Relaxed structures from a DFT study of these cases:
- Ni in place of one Rh atom in the top plane of the Rh(100) surface
- Ni in place of one Rh atom 1.8 Å below the Rh(100) surface
- Ni in place of one Rh atom 3.7 Å below the Rh(100) surface

They can include metastable forms, forms that only their symmetry keeps from distorting, and reference structures, such as a clean host or a free molecule. Many lattices were held, and may come from another functional. Learned potentials proposed many of the starting structures, and made any amorphous part.

A slab (1 Ni and 47 Rh atoms), relaxed in rev-vdW-DF2 with the first 16 atoms held:
48
Lattice="7.6136 0 0 0 7.6136 0 0 0 23" pbc="T T F"
Rh 1.903 0 5.5
Rh 5.71 0 5.5
Rh 0 1.903 5.5
Rh 3.807 1.903 5.5
Rh 1.903 3.807 5.5
Rh 5.71 3.807 5.5
Rh 0 5.71 5.5
Rh 3.807 5.71 5.5
Rh 0 0 7.403
Rh 3.807 0 7.403
Rh 1.903 1.903 7.403
Rh 5.71 1.903 7.403
Rh 0 3.807 7.403
Rh 3.807 3.807 7.403
Rh 1.903 5.71 7.403
Rh 5.71 5.71 7.403
Rh 1.903 0.002 9.298
Rh 5.71 0 9.295
Rh -0.001 1.903 9.295
Rh 3.807 1.903 9.295
Rh 1.903 3.805 9.298
Rh 5.71 3.806 9.295
Rh 3.809 5.71 9.298
Rh 7.612 5.71 9.298
Rh 3.808 0.001 11.218
Rh 7.612 0.001 11.218
Rh 1.903 1.903 11.213
Rh 5.71 1.903 11.22
Rh 3.808 3.805 11.218
Rh 7.612 3.805 11.218
Rh 1.903 5.71 11.215
Rh 5.71 5.71 11.213
Rh 0.002 1.903 13.123
Rh 3.804 1.903 13.123
Rh 1.903 3.813 13.119
Rh 5.71 3.809 13.123
Rh 0.006 5.71 13.119
Rh 3.8 5.71 13.119
Rh 1.903 7.608 13.119
Rh 5.71 7.611 13.123
Ni 1.903 5.71 14.838
Rh 1.903 1.904 14.939
Rh 5.71 1.903 14.945
Rh 0.011 3.818 14.943
Rh 3.795 3.818 14.943
Rh 5.71 5.711 14.939
Rh 0.01 7.603 14.943
Rh 3.795 7.603 14.943

A slab (1 Ni and 47 Rh atoms), relaxed in rev-vdW-DF2 with the first 16 atoms held:
48
Lattice="7.6136 0 0 0 7.6136 0 0 0 23" pbc="T T F"
Rh 1.903 0 5.5
Rh 5.71 0 5.5
Rh 0 1.903 5.5
Rh 3.807 1.903 5.5
Rh 1.903 3.807 5.5
Rh 5.71 3.807 5.5
Rh 0 5.71 5.5
Rh 3.807 5.71 5.5
Rh 0 0 7.403
Rh 3.807 0 7.403
Rh 1.903 1.903 7.403
Rh 5.71 1.903 7.403
Rh 0 3.807 7.403
Rh 3.807 3.807 7.403
Rh 1.903 5.71 7.403
Rh 5.71 5.71 7.403
Rh 1.903 0.001 9.291
Rh 5.711 0.001 9.291
Rh 0 1.903 9.297
Rh 3.807 1.903 9.3
Rh 1.903 3.806 9.291
Rh 5.711 3.806 9.291
Rh 0 5.71 9.3
Rh 3.807 5.71 9.291
Rh 0 0.007 11.218
Rh 1.897 1.903 11.218
Rh 5.717 1.903 11.218
Rh 0 3.8 11.218
Rh 3.807 3.809 11.208
Rh 1.906 5.71 11.208
Rh 5.708 5.71 11.208
Rh 3.807 7.611 11.208
Rh 1.898 0.006 13.102
Rh 5.716 0.006 13.102
Ni 0 1.903 13.07
Rh 3.807 1.903 13.105
Rh 1.898 3.801 13.102
Rh 5.716 3.801 13.102
Rh 0 5.71 13.105
Rh 3.807 5.71 13.127
Rh 0 0.037 14.897
Rh 3.807 0.01 14.937
Rh 1.866 1.903 14.897
Rh 5.747 1.903 14.897
Rh 0 3.769 14.897
Rh 3.807 3.796 14.937
Rh 1.893 5.71 14.937
Rh 5.721 5.71 14.937

A slab (1 Ni and 47 Rh atoms), relaxed in rev-vdW-DF2 with the first 16 atoms held:
48
Lattice="7.6136 0 0 0 7.6136 0 0 0 23" pbc="T T F"
Rh 1.903 0 5.5
Rh 5.71 0 5.5
Rh 0 1.903 5.5
Rh 3.807 1.903 5.5
Rh 1.903 3.807 5.5
Rh 5.71 3.807 5.5
Rh 0 5.71 5.5
Rh 3.807 5.71 5.5
Rh 0 0 7.403
Rh 3.807 0 7.403
Rh 1.903 1.903 7.403
Rh 5.71 1.903 7.403
Rh 0 3.807 7.403
Rh 3.807 3.807 7.403
Rh 1.903 5.71 7.403
Rh 5.71 5.71 7.403
Rh 1.9 0 9.287
Rh 5.713 0 9.287
Rh 0 1.913 9.301
Rh 3.807 1.906 9.287
Rh 1.894 3.807 9.301
Rh 5.72 3.807 9.301
Rh 0 5.701 9.301
Rh 3.807 5.707 9.286
Rh 0 0 11.202
Rh 3.807 0 11.204
Rh 1.9 1.907 11.201
Rh 5.714 1.907 11.201
Ni 0 3.807 11.2
Rh 3.807 3.807 11.202
Rh 1.9 5.707 11.2
Rh 5.713 5.707 11.2
Rh 1.904 0 13.107
Rh 5.709 0 13.107
Rh 0 1.917 13.09
Rh 3.806 1.903 13.107
Rh 1.889 3.807 13.09
Rh 5.724 3.807 13.09
Rh 0 5.696 13.089
Rh 3.807 5.711 13.107
Rh 3.806 0 14.934
Rh 7.613 0 14.911
Rh 1.899 1.908 14.929
Rh 5.714 1.908 14.929
Rh -0.001 3.807 14.93
Rh 3.806 3.807 14.911
Rh 1.898 5.707 14.929
Rh 5.714 5.706 14.929
